Relaxed structures from a DFT study of these cases:
- P on Cu's site in Cu (Fm-3m)
- interstitial P in Cu (Fm-3m)

They can include metastable forms and reference structures, such as a clean host or a free molecule. Learned potentials proposed many of the starting structures, and made any amorphous part.

A periodic cell (216 Cu and 1 P atoms), relaxed in r2SCAN:
217
Lattice="0 10.7276 10.7276 10.7276 0 10.7276 10.7276 10.7276 0" pbc="T T T"
P 1.788 2.349 1.788
Cu 7.162 5.376 1.788
Cu 3.779 5.514 1.788
Cu 5.431 7.213 1.788
Cu 8.942 7.157 1.788
Cu 7.149 8.938 1.788
Cu 10.723 8.946 1.788
Cu 3.532 3.588 3.532
Cu 5.391 5.366 3.603
Cu 3.608 7.184 3.608
Cu 7.159 7.152 3.589
Cu 10.728 7.155 3.576
Cu 8.926 8.924 3.589
Cu 12.516 8.946 3.581
Cu 5.371 8.95 3.587
Cu 7.138 10.723 3.591
Cu 10.687 10.692 3.616
Cu 1.788 5.514 3.779
Cu 12.516 12.394 3.832
Cu 7.163 1.794 5.374
Cu 5.36 3.579 5.36
Cu 3.603 5.366 5.391
Cu 7.159 5.361 5.371
Cu 8.936 7.145 5.367
Cu 1.788 7.213 5.431
Cu 5.377 7.155 5.377
Cu 12.516 7.157 5.361
Cu 7.15 8.938 5.373
Cu 10.714 8.924 5.377
Cu 3.587 8.95 5.371
Cu 5.366 10.732 5.366
Cu 8.922 10.721 5.382
Cu 12.516 10.663 5.437
Cu 10.687 12.516 5.408
Cu 14.344 12.516 5.408
Cu 12.516 14.322 5.407
Cu 8.93 1.794 7.141
Cu 8.933 5.361 7.145
Cu 12.516 5.376 7.142
Cu 10.714 7.152 7.144
Cu 1.788 8.938 7.149
Cu 3.591 10.723 7.138
Cu 7.152 0.002 7.152
Cu 5.374 1.794 7.163
Cu 7.152 3.579 7.152
Cu 1.788 5.376 7.162
Cu 5.371 5.361 7.159
Cu 7.152 7.148 7.152
Cu 3.589 7.152 7.159
Cu 5.373 8.938 7.15
Cu 8.931 8.938 7.153
Cu 12.516 8.938 7.154
Cu 7.152 10.73 7.152
Cu 10.712 10.723 7.166
Cu 14.319 10.723 7.166
Cu 8.93 12.522 7.163
Cu 12.516 12.511 7.152
Cu 10.722 14.308 7.169
Cu 14.309 14.308 7.169
Cu 8.933 16.088 7.159
Cu 7.141 1.794 8.93
Cu 8.943 3.579 8.943
Cu 7.145 5.361 8.933
Cu 10.7 5.366 8.913
Cu 5.367 7.145 8.936
Cu 1.788 7.157 8.942
Cu 8.926 7.155 8.926
Cu 12.516 7.213 8.873
Cu 3.589 8.924 8.926
Cu 7.153 8.938 8.931
Cu 10.716 8.95 8.932
Cu 14.315 8.95 8.932
Cu 5.382 10.721 8.922
Cu 8.938 10.732 8.938
Cu 12.516 10.724 8.94
Cu 16.093 10.732 8.938
Cu 7.163 12.522 8.93
Cu 10.729 12.515 8.943
Cu 14.302 12.515 8.943
Cu 8.945 14.306 8.945
Cu 12.516 14.303 8.942
Cu 16.086 14.306 8.945
Cu 7.159 16.088 8.933
Cu 10.729 16.094 8.945
Cu 14.302 16.094 8.945
Cu 8.936 17.873 8.936
Cu 12.516 5.514 10.524
Cu 8.913 5.366 10.7
Cu 3.576 7.155 10.728
Cu 7.144 7.152 10.714
Cu 10.696 7.184 10.696
Cu 14.335 7.184 10.696
Cu 1.788 8.946 10.723
Cu 5.377 8.924 10.714
Cu 12.516 8.926 10.729
Cu 8.932 8.95 10.716
Cu 16.099 8.95 10.716
Cu 3.616 10.692 10.687
Cu 7.166 10.723 10.712
Cu 10.73 10.724 10.73
Cu 14.302 10.724 10.73
Cu 17.865 10.723 10.712
Cu 5.408 12.516 10.687
Cu 8.943 12.515 10.729
Cu 12.516 12.511 10.731
Cu 16.088 12.515 10.729
Cu 19.623 12.516 10.687
Cu 7.169 14.308 10.722
Cu 10.732 14.303 10.732
Cu 14.299 14.303 10.732
Cu 17.862 14.308 10.722
Cu 8.945 16.094 10.729
Cu 12.516 16.095 10.729
Cu 16.086 16.094 10.729
Cu 10.728 17.882 10.728
Cu 10.771 3.588 10.771
Cu 14.26 3.588 10.771
Cu 12.516 4.412 12.516
Cu 7.142 5.376 12.516
Cu 10.524 5.514 12.516
Cu 12.516 7.089 12.516
Cu 5.361 7.157 12.516
Cu 8.873 7.213 12.516
Cu 3.581 8.946 12.516
Cu 7.154 8.938 12.516
Cu 10.729 8.926 12.516
Cu 14.302 8.926 12.516
Cu 5.437 10.663 12.516
Cu 8.94 10.724 12.516
Cu 12.516 10.717 12.516
Cu 16.091 10.724 12.516
Cu 19.594 10.663 12.516
Cu 3.832 12.394 12.516
Cu 21.199 12.394 12.516
Cu 7.152 12.511 12.516
Cu 10.731 12.511 12.516
Cu 14.3 12.511 12.516
Cu 17.879 12.511 12.516
Cu 5.407 14.322 12.516
Cu 8.942 14.303 12.516
Cu 12.516 14.303 12.516
Cu 16.089 14.303 12.516
Cu 19.624 14.322 12.516
Cu 10.729 16.095 12.516
Cu 14.302 16.095 12.516
Cu 12.516 17.887 12.516
Cu 12.516 21.441 12.516
Cu 10.771 3.588 14.26
Cu 10.696 7.184 14.335
Cu 12.516 8.926 14.302
Cu 8.932 8.95 14.315
Cu 7.166 10.723 14.319
Cu 10.73 10.724 14.302
Cu 14.302 10.724 14.302
Cu 5.408 12.516 14.344
Cu 8.943 12.515 14.302
Cu 12.516 12.511 14.3
Cu 16.088 12.515 14.302
Cu 19.623 12.516 14.344
Cu 7.169 14.308 14.309
Cu 10.732 14.303 14.299
Cu 14.299 14.303 14.299
Cu 17.862 14.308 14.309
Cu 8.945 16.094 14.302
Cu 12.516 16.095 14.302
Cu 16.086 16.094 14.302
Cu 19.64 16.093 14.331
Cu 14.303 17.882 14.303
Cu 17.872 17.879 14.317
Cu 16.105 19.652 14.317
Cu 14.344 21.419 14.344
Cu 10.716 8.95 16.099
Cu 8.938 10.732 16.093
Cu 12.516 10.724 16.091
Cu 10.729 12.515 16.088
Cu 14.302 12.515 16.088
Cu 17.869 12.522 16.101
Cu 8.945 14.306 16.086
Cu 12.516 14.303 16.089
Cu 16.086 14.306 16.086
Cu 19.671 14.306 16.088
Cu 10.729 16.094 16.086
Cu 14.302 16.094 16.086
Cu 17.872 16.088 16.098
Cu 21.428 16.093 16.118
Cu 16.095 17.873 16.095
Cu 19.654 17.883 16.105
Cu 14.317 19.652 16.105
Cu 17.881 19.665 16.1
Cu 16.11 21.449 16.11
Cu 10.712 10.723 17.865
Cu 12.516 12.511 17.879
Cu 16.101 12.522 17.869
Cu 10.722 14.308 17.862
Cu 14.309 14.308 17.862
Cu 17.879 14.307 17.879
Cu 16.098 16.088 17.872
Cu 14.317 17.879 17.872
Cu 17.879 17.875 17.879
Cu 21.442 17.879 17.887
Cu 16.1 19.665 17.881
Cu 19.658 19.665 17.878
Cu 12.516 10.663 19.594
Cu 10.687 12.516 19.623
Cu 14.344 12.516 19.623
Cu 12.516 14.322 19.624
Cu 14.331 16.093 19.64
Cu 19.649 21.449 19.649
Cu 16.088 14.306 19.671
Cu 16.105 17.883 19.654
Cu 17.878 19.665 19.658
Cu 21.442 19.652 19.654
Cu 12.516 12.394 21.199
Cu 16.118 16.093 21.428
Cu 17.887 17.879 21.442
Cu 19.654 19.652 21.442
Cu 21.415 21.419 21.415

A periodic cell (215 Cu and 1 P atoms), relaxed in r2SCAN:
216
Lattice="0 10.7276 10.7276 10.7276 0 10.7276 10.7276 10.7276 0" pbc="T T T"
P 0 0 0
Cu 1.788 1.788 0
Cu 3.574 3.574 0
Cu 5.364 5.364 0
Cu 7.153 7.153 0
Cu 8.939 8.939 0
Cu 1.788 0 1.788
Cu 0 1.788 1.788
Cu 3.577 1.788 1.788
Cu 1.788 3.577 1.788
Cu 5.364 3.577 1.789
Cu 3.577 5.364 1.789
Cu 7.151 5.364 1.789
Cu 5.364 7.151 1.789
Cu 8.94 7.151 1.788
Cu 7.151 8.94 1.788
Cu 10.728 8.939 1.788
Cu 8.939 10.728 1.788
Cu 3.574 0 3.574
Cu 1.788 1.788 3.577
Cu 5.364 1.789 3.577
Cu 0 3.574 3.574
Cu 3.577 3.577 3.577
Cu 7.151 3.577 3.577
Cu 1.789 5.364 3.577
Cu 5.364 5.364 3.576
Cu 8.939 5.364 3.577
Cu 3.577 7.151 3.577
Cu 7.15 7.15 3.577
Cu 10.728 7.153 3.574
Cu 5.364 8.939 3.577
Cu 8.94 8.94 3.577
Cu 12.515 8.94 3.577
Cu 7.153 10.728 3.574
Cu 10.728 10.728 3.606
Cu 8.94 12.515 3.577
Cu 5.364 0 5.364
Cu 3.577 1.789 5.364
Cu 7.151 1.789 5.364
Cu 1.789 3.577 5.364
Cu 5.364 3.576 5.364
Cu 8.939 3.577 5.364
Cu 0 5.364 5.364
Cu 3.576 5.364 5.364
Cu 7.151 5.364 5.364
Cu 10.728 5.364 5.364
Cu 1.789 7.151 5.364
Cu 5.364 7.151 5.364
Cu 8.939 7.151 5.364
Cu 12.516 7.151 5.364
Cu 3.577 8.939 5.364
Cu 7.151 8.939 5.364
Cu 10.728 8.935 5.37
Cu 14.304 8.939 5.364
Cu 5.364 10.728 5.364
Cu 8.935 10.728 5.37
Cu 12.52 10.728 5.37
Cu 7.151 12.516 5.364
Cu 10.728 12.52 5.37
Cu 8.939 14.304 5.364
Cu 7.153 0 7.153
Cu 5.364 1.789 7.151
Cu 8.94 1.788 7.151
Cu 3.577 3.577 7.151
Cu 7.15 3.577 7.15
Cu 10.728 3.574 7.153
Cu 1.789 5.364 7.151
Cu 5.364 5.364 7.151
Cu 8.939 5.364 7.151
Cu 12.516 5.364 7.151
Cu 0 7.153 7.153
Cu 3.577 7.15 7.15
Cu 7.151 7.151 7.151
Cu 10.728 7.152 7.152
Cu 1.788 8.94 7.151
Cu 5.364 8.939 7.151
Cu 8.939 8.939 7.153
Cu 12.517 8.939 7.153
Cu 16.091 8.939 7.151
Cu 3.574 10.728 7.153
Cu 7.152 10.728 7.152
Cu 10.728 10.728 7.153
Cu 14.303 10.728 7.152
Cu 5.364 12.516 7.151
Cu 8.939 12.517 7.153
Cu 12.517 12.517 7.153
Cu 10.728 14.303 7.152
Cu 8.939 16.091 7.151
Cu 8.939 0 8.939
Cu 7.151 1.788 8.94
Cu 10.728 1.788 8.939
Cu 5.364 3.577 8.939
Cu 8.94 3.577 8.94
Cu 12.515 3.577 8.94
Cu 3.577 5.364 8.939
Cu 7.151 5.364 8.939
Cu 10.728 5.37 8.935
Cu 14.304 5.364 8.939
Cu 1.788 7.151 8.94
Cu 5.364 7.151 8.939
Cu 8.939 7.153 8.939
Cu 12.517 7.153 8.939
Cu 16.091 7.151 8.939
Cu 0 8.939 8.939
Cu 3.577 8.94 8.94
Cu 7.153 8.939 8.939
Cu 10.728 8.94 8.94
Cu 14.303 8.939 8.939
Cu 17.879 8.94 8.94
Cu 1.788 10.728 8.939
Cu 5.37 10.728 8.935
Cu 8.94 10.728 8.94
Cu 12.515 10.728 8.94
Cu 16.085 10.728 8.935
Cu 3.577 12.515 8.94
Cu 7.153 12.517 8.939
Cu 10.728 12.515 8.94
Cu 14.303 12.517 8.939
Cu 5.364 14.304 8.939
Cu 8.939 14.303 8.939
Cu 12.517 14.303 8.939
Cu 7.151 16.091 8.939
Cu 10.728 16.085 8.935
Cu 8.94 17.879 8.94
Cu 8.939 1.788 10.728
Cu 7.153 3.574 10.728
Cu 10.728 3.606 10.728
Cu 5.364 5.364 10.728
Cu 8.935 5.37 10.728
Cu 12.52 5.37 10.728
Cu 3.574 7.153 10.728
Cu 7.152 7.152 10.728
Cu 10.728 7.153 10.728
Cu 14.303 7.152 10.728
Cu 1.788 8.939 10.728
Cu 5.37 8.935 10.728
Cu 8.94 8.94 10.728
Cu 12.515 8.94 10.728
Cu 16.085 8.935 10.728
Cu 3.606 10.728 10.728
Cu 7.153 10.728 10.728
Cu 10.728 10.728 10.728
Cu 14.302 10.728 10.728
Cu 17.849 10.728 10.728
Cu 5.37 12.52 10.728
Cu 8.94 12.515 10.728
Cu 12.515 12.515 10.728
Cu 16.085 12.52 10.728
Cu 7.152 14.303 10.728
Cu 10.728 14.302 10.728
Cu 14.303 14.303 10.728
Cu 8.935 16.085 10.728
Cu 12.52 16.085 10.728
Cu 10.728 17.849 10.728
Cu 8.94 3.577 12.515
Cu 7.151 5.364 12.516
Cu 10.728 5.37 12.52
Cu 5.364 7.151 12.516
Cu 8.939 7.153 12.517
Cu 12.517 7.153 12.517
Cu 3.577 8.94 12.515
Cu 7.153 8.939 12.517
Cu 10.728 8.94 12.515
Cu 14.303 8.939 12.517
Cu 5.37 10.728 12.52
Cu 8.94 10.728 12.515
Cu 12.515 10.728 12.515
Cu 16.085 10.728 12.52
Cu 7.153 12.517 12.517
Cu 10.728 12.515 12.515
Cu 14.303 12.517 12.517
Cu 17.879 12.515 12.515
Cu 8.939 14.303 12.517
Cu 12.517 14.303 12.517
Cu 16.091 14.304 12.516
Cu 10.728 16.085 12.52
Cu 14.304 16.091 12.516
Cu 12.515 17.879 12.515
Cu 8.939 5.364 14.304
Cu 10.728 7.152 14.303
Cu 5.364 8.939 14.304
Cu 8.939 8.939 14.303
Cu 12.517 8.939 14.303
Cu 7.152 10.728 14.303
Cu 10.728 10.728 14.302
Cu 14.303 10.728 14.303
Cu 8.939 12.517 14.303
Cu 12.517 12.517 14.303
Cu 16.091 12.516 14.304
Cu 10.728 14.303 14.303
Cu 14.304 14.304 14.304
Cu 17.878 14.305 14.305
Cu 12.516 16.091 14.304
Cu 16.091 16.091 14.304
Cu 14.305 17.878 14.305
Cu 17.879 17.879 14.304
Cu 8.939 7.151 16.091
Cu 7.151 8.939 16.091
Cu 10.728 8.935 16.085
Cu 8.935 10.728 16.085
Cu 12.52 10.728 16.085
Cu 10.728 12.52 16.085
Cu 14.304 12.516 16.091
Cu 12.516 14.304 16.091
Cu 16.091 14.304 16.091
Cu 14.304 16.091 16.091
Cu 17.879 16.091 16.091
Cu 16.091 17.879 16.091
Cu 10.728 10.728 17.849
Cu 8.94 8.94 17.879
Cu 12.515 12.515 17.879
Cu 14.305 14.305 17.878
Cu 17.879 14.304 17.879
Cu 16.091 16.091 17.879
Cu 14.304 17.879 17.879
Cu 17.878 17.878 17.878
